Relaxed surfaces of InNaO2 (R-3m)

Miller indices refer to the conventional cell with roughly a = 3.2 Å, c = 16.4 Å. A slab's termination, or an adsorbate's site, needn't be the most stable one. Unless it was free, the lattice is the bulk crystal's, which may come from another functional.

A (10-14) slab (7 In, 7 Na and 14 O atoms), relaxed in r2SCAN:
28
Lattice="3.2408 0 0 0 6.6013 0 0 0 28.9121" pbc="T T F"
Na 1.62 1.717 7.422
O 0 3.552 7.412
In 1.62 4.922 7.601
O 0 6.432 7.605
In 0 0.003 9.824
Na 0 3.283 9.847
O 1.62 5.111 9.769
O 1.62 1.487 9.923
O 0 0.108 12.031
In 1.62 1.589 12.142
Na 1.62 4.893 12.148
O 0 3.078 12.254
O 1.62 1.691 14.346
In 0 3.182 14.456
Na 0 6.483 14.456
O 1.62 4.673 14.566
O 0 3.286 16.658
Na 1.62 1.471 16.764
In 1.62 4.775 16.77
O 0 6.256 16.881
O 1.62 4.877 18.99
O 1.62 1.253 19.144
Na 0 3.081 19.065
In 0 6.361 19.088
In 1.62 1.442 21.311
O 0 6.534 21.307
O 0 2.812 21.5
Na 1.62 4.647 21.49

A (10-17) slab (14 In, 14 Na and 28 O atoms), relaxed in r2SCAN:
56
Lattice="6.4816 0 0 -1.6204 8.5123 0 0 0 27.3711" pbc="T T F"
Na 0.002 4.802 7.426
O 1.577 3.326 8.028
O 4.907 3.327 8.027
In 3.241 1.971 8.4
In 0.002 1.88 8.479
O 1.643 0.54 8.619
O 4.84 0.553 8.639
Na 1.649 7.423 9.201
Na 4.824 7.395 9.201
O -0.001 5.654 9.686
O 3.242 5.67 9.812
In 1.635 4.199 10.065
In 4.847 4.195 10.067
O 3.24 2.744 10.443
O 0.002 2.749 10.475
Na 1.635 1.027 11.045
Na 4.847 1.031 11.05
O 1.615 7.824 11.59
O 4.867 7.827 11.58
In 0 6.359 11.857
In 3.241 6.357 11.884
O 1.606 4.905 12.165
O 4.875 4.904 12.168
Na 0.006 3.189 12.796
Na 3.234 3.187 12.796
O 1.624 1.466 13.406
O 4.858 1.463 13.4
In 0.005 0.004 13.68
In 1.615 8.508 13.691
O -0.004 7.046 13.965
O 3.244 7.05 13.971
Na 1.614 5.324 14.575
Na 4.868 5.325 14.575
O 0.014 3.607 15.206
O 3.227 3.609 15.203
In 1.621 2.154 15.514
In 4.861 2.156 15.487
O 0.005 0.688 15.781
O 3.235 0.685 15.791
Na -0.014 7.485 16.327
Na 3.255 7.481 16.321
O 1.618 5.763 16.896
O 4.862 5.769 16.928
In -0.015 4.313 17.306
In 3.255 4.317 17.304
O 4.86 2.842 17.559
O 1.622 2.858 17.685
Na -0.029 1.089 18.17
Na 3.278 1.118 18.17
O 3.262 7.959 18.732
O -0.023 7.972 18.752
In 1.618 6.632 18.892
In 4.861 6.542 18.971
O 0.043 5.186 19.343
O 3.195 5.185 19.344
Na 1.619 3.71 19.945
